Relaxed structures from a DFT study of these cases:
- butanethiol adsorbed on amorphous HfO2 with 6.7 F per nm²
- the reaction BuSH → SBu* + H* (by S-H scission; BuSH = butanethiol) on amorphous HfO2 with 6.7 F per nm²
- the reaction F* + BuSH → SBu* + HF (BuSH = butanethiol) on amorphous HfO2 with 6.7 F per nm²

They can include metastable forms and reference structures, such as a clean host or a free molecule. Learned potentials proposed many of the starting structures, and made any amorphous part.

A slab (C4F8H16Hf28O55S), relaxed in r2SCAN+rVV10 with the first 49 atoms held:
112
Lattice="11.0452 0 0 -0.3012 10.8186 0 0 0 32.5" pbc="T T F"
H 3.936 6.808 6
O 4.147 7.473 6.655
H 0.503 1.544 7.021
H 2.618 3.776 7.005
O 1.034 0.885 7.479
O 1.971 3.436 7.627
H 6.892 8.544 7.691
O 1.544 9.102 7.869
O 9.528 8.735 8.066
Hf 3.057 7.979 8.209
H 4.377 10.627 8.22
O 2.018 6.307 8.3
O 4.565 9.685 8.312
O 6.901 8.257 8.61
Hf -0.088 9.996 8.559
O 10.165 4.413 8.75
Hf 2.333 1.742 8.914
O 4.261 1.958 8.916
Hf 1.026 4.792 8.981
H 6.879 6.044 8.958
O 9.872 0.572 9.287
O 6.962 5.309 9.578
O 7.571 2.533 9.751
Hf 8.725 8.243 9.782
O 1.72 0.124 9.932
Hf 5.617 9.168 10.042
O 1.548 3.061 10.13
Hf 8.717 4.309 10.109
O 3.958 7.954 10.117
Hf 5.618 2.347 10.356
O 9.403 6.454 10.389
O 10.53 9.066 10.431
O 5.564 0.263 10.567
Hf 8.797 1.012 10.78
O 7.66 9.826 10.836
O 0.983 5.385 10.872
O 5.046 4.194 10.951
O 6.887 7.56 10.973
O 9.74 2.813 11.216
Hf 6.206 5.764 11.69
O 1.466 8.172 11.661
Hf 0.733 10.249 11.7
Hf -0.152 6.857 11.828
Hf 0.517 3.438 11.92
O 7.726 4.499 11.956
O 4.279 2.079 12.061
O 6.846 1.814 12.203
Hf 3.387 7.977 12.179
O 5.192 9.052 12.168
O 9.95 0.185 12.267
O 0.982 1.501 12.35
O 4.187 6.148 12.362
O 10.293 5.049 12.614
O 2.786 10.204 12.582
Hf 5.14 0.307 12.657
Hf 7.39 8.709 12.731
Hf 4.03 3.965 12.805
O 9.415 8.121 12.8
O 2.045 4.12 13.174
O 6.862 6.838 13.388
O 6.688 10.446 13.509
Hf 7.38 3.16 13.623
O 5.771 4.373 13.661
O 0.429 9.905 13.724
O 0.398 6.869 13.93
Hf 10.742 1.077 13.994
O -0.042 3.159 14.237
O 2.973 8.111 14.232
O 8.812 1.795 14.329
O 3.773 2.771 14.539
O 4.446 0.147 14.582
Hf 10.291 5.133 14.596
O 8.298 4.744 14.758
Hf 10.141 8.616 14.751
Hf 2.228 10.128 14.764
O 7.907 8.675 14.882
O 1.536 1.203 15.031
O 6.435 1.838 15.126
Hf 1.901 3.332 15.115
Hf 7.847 0.172 15.177
Hf 7.509 6.621 15.239
O 3.31 5.245 15.346
O 9.566 10.519 15.348
Hf 1.896 6.877 15.391
O 9.495 6.826 15.625
F 5.493 7.193 15.731
O 0.852 5.051 15.831
Hf 4.594 1.666 15.94
O 0.956 8.634 15.865
F 3.31 0.029 16.647
F 5.218 3.668 16.629
Hf 4.629 5.6 16.738
H 9.65 3.354 16.759
F 6.603 10.546 16.837
F 2.826 2.747 16.873
F 6.787 5.659 16.944
F 3.157 7.103 17.064
H 7.411 2.582 17.278
C 9.98 3.216 17.797
H 10.424 2.217 17.86
H 10.759 3.947 18.012
C 7.674 2.391 18.323
H 8.044 1.362 18.383
H 5.714 0.291 18.631
F 4.304 5.304 18.596
S 5.035 1.451 18.686
C 8.782 3.356 18.727
H 8.402 4.381 18.686
H 6.008 3.536 19.117
C 6.428 2.531 19.176
H 9.088 3.172 19.761
H 6.631 2.314 20.226
